Relaxed structures from a DFT study of the reaction SnH3* → SnH* + H2(g) (elimination from an adsorbed fragment; the group's H leaves with one of its own H atoms) at two bonded surface atoms (Ge-SnH3 and Ge-H) on otherwise H-covered Ge(110)

They can include metastable forms and reference structures, such as a clean host or a free molecule. Learned potentials proposed many of the starting structures, and made any amorphous part.

A slab (Ge60H26Sn), relaxed in r2SCAN+rVV10 with the first 24 atoms held:
87
Lattice="12.0007 0 0 0 11.3144 0 0 0 25" pbc="T T F"
H 0 0.889 6
H 4 0.889 6
H 8.001 0.889 6
H 2 3.354 6
H 6 3.354 6
H 10.001 3.354 6
H 0 6.546 6
H 4 6.546 6
H 8.001 6.546 6
H 2 9.011 6
H 6 9.011 6
H 10.001 9.011 6
Ge 0 0 7.257
Ge 4 0 7.257
Ge 8.001 0 7.257
Ge 2 4.243 7.257
Ge 6 4.243 7.257
Ge 10.001 4.243 7.257
Ge 0 5.657 7.257
Ge 4 5.657 7.257
Ge 8.001 5.657 7.257
Ge 2 9.9 7.257
Ge 6 9.9 7.257
Ge 10.001 9.9 7.257
Ge 0 1.417 9.235
Ge 4 1.415 9.238
Ge 8 1.416 9.235
Ge 2.002 2.829 9.236
Ge 5.998 2.829 9.236
Ge 10 2.828 9.235
Ge 0.001 7.072 9.236
Ge 4 7.071 9.243
Ge 7.999 7.072 9.235
Ge 2.001 8.484 9.235
Ge 5.999 8.484 9.235
Ge 10.001 8.482 9.235
Ge 11.998 -0.001 11.224
Ge 2.003 4.241 11.23
Ge 5.997 4.241 11.23
Ge 10 4.249 11.222
Ge 0.002 5.658 11.227
Ge 4 5.662 11.247
Ge 7.997 5.658 11.227
Ge 1.999 9.899 11.224
Ge 6 9.899 11.224
Ge 10 9.896 11.225
Ge 4 11.312 11.23
Ge 8.002 11.313 11.224
Ge 4 1.398 13.232
Ge 8.007 1.421 13.209
Ge 11.993 1.422 13.208
Ge 2.002 2.818 13.216
Ge 5.998 2.817 13.215
Ge 10 2.841 13.214
Ge 4 7.087 13.248
Ge 8.001 7.069 13.222
Ge 11.999 7.069 13.223
Ge 1.993 8.49 13.221
Ge 6.007 8.491 13.221
Ge 10 8.485 13.222
Ge 8.01 0.003 15.182
Ge 11.99 0.004 15.182
Ge 2.01 4.252 15.18
Ge 5.99 4.252 15.18
Ge 10 4.261 15.194
Ge 0.007 5.637 15.193
Ge 7.993 5.637 15.193
Ge 4 5.661 15.233
Ge 1.976 9.924 15.187
Ge 6.023 9.924 15.188
Ge 10 9.922 15.189
Ge 3.999 11.279 15.213
H 8.009 0.898 16.436
H 11.99 0.899 16.436
H 2.01 3.366 16.442
H 5.99 3.366 16.442
H 10 3.357 16.441
H 0.015 6.535 16.446
H 7.985 6.536 16.445
H 1.911 9.021 16.432
H 6.087 9.022 16.434
H 10 9.034 16.447
H 4 0.867 16.462
Sn 4.004 6.739 17.626
H 3.993 8.444 17.714
H 5.403 6.166 18.437
H 2.621 6.147 18.45

A slab (Ge60H24Sn), relaxed in r2SCAN+rVV10 with the first 24 atoms held:
85
Lattice="12.0007 0 0 0 11.3144 0 0 0 25" pbc="T T F"
H 0 0.889 6
H 4 0.889 6
H 8.001 0.889 6
H 2 3.354 6
H 6 3.354 6
H 10.001 3.354 6
H 0 6.546 6
H 4 6.546 6
H 8.001 6.546 6
H 2 9.011 6
H 6 9.011 6
H 10.001 9.011 6
Ge 0 0 7.257
Ge 4 0 7.257
Ge 8.001 0 7.257
Ge 2 4.243 7.257
Ge 6 4.243 7.257
Ge 10.001 4.243 7.257
Ge 0 5.657 7.257
Ge 4 5.657 7.257
Ge 8.001 5.657 7.257
Ge 2 9.9 7.257
Ge 6 9.9 7.257
Ge 10.001 9.9 7.257
Ge 0.001 1.417 9.235
Ge 3.998 1.418 9.236
Ge 8.001 1.417 9.237
Ge 1.998 2.83 9.241
Ge 6 2.826 9.234
Ge 10.001 2.826 9.235
Ge -0.001 7.067 9.24
Ge 3.999 7.07 9.239
Ge 8.001 7.075 9.235
Ge 1.999 8.483 9.234
Ge 5.997 8.482 9.229
Ge 10.005 8.488 9.239
Ge 0.013 0.019 11.237
Ge 3.99 0.008 11.232
Ge 8.008 0.001 11.23
Ge 2.002 4.239 11.24
Ge 5.997 4.231 11.23
Ge 9.99 4.236 11.228
Ge 11.996 5.649 11.234
Ge 3.998 5.651 11.23
Ge 7.995 5.653 11.219
Ge 1.999 9.898 11.223
Ge 5.999 9.917 11.206
Ge 10.012 9.909 11.23
Ge 3.995 1.416 13.236
Ge 7.988 1.394 13.239
Ge 0.013 1.458 13.223
Ge 6.001 2.821 13.229
Ge 9.993 2.826 13.228
Ge 0.002 7.07 13.221
Ge 3.998 7.05 13.234
Ge 8.008 7.064 13.21
Ge 2.003 8.48 13.209
Ge 5.99 8.452 13.157
Ge 10.002 8.483 13.212
Ge 2.025 2.883 13.277
Ge 5.943 9.888 15.113
Ge 11.967 0.016 15.173
Ge 5.979 4.279 15.171
Ge 10.024 4.264 15.191
Ge 2.083 4.366 15.25
Ge 8.01 5.626 15.175
Ge 0.018 5.662 15.208
Ge 1.931 9.913 15.175
Ge 9.998 9.901 15.192
Ge 3.944 11.276 15.205
Ge 7.977 11.25 15.219
Ge 4.083 5.814 15.348
H 11.976 0.885 16.445
H 6.016 3.381 16.427
H 10.008 3.368 16.445
H 8.019 6.541 16.416
H 11.96 6.582 16.443
H 5.94 8.846 16.382
H 1.876 9.029 16.427
H 10.037 9.01 16.448
H 4.006 0.833 16.473
H 7.935 0.816 16.482
H 2.053 3.446 16.489
Sn 4.985 7.333 17.451
H 3.532 8.337 17.544
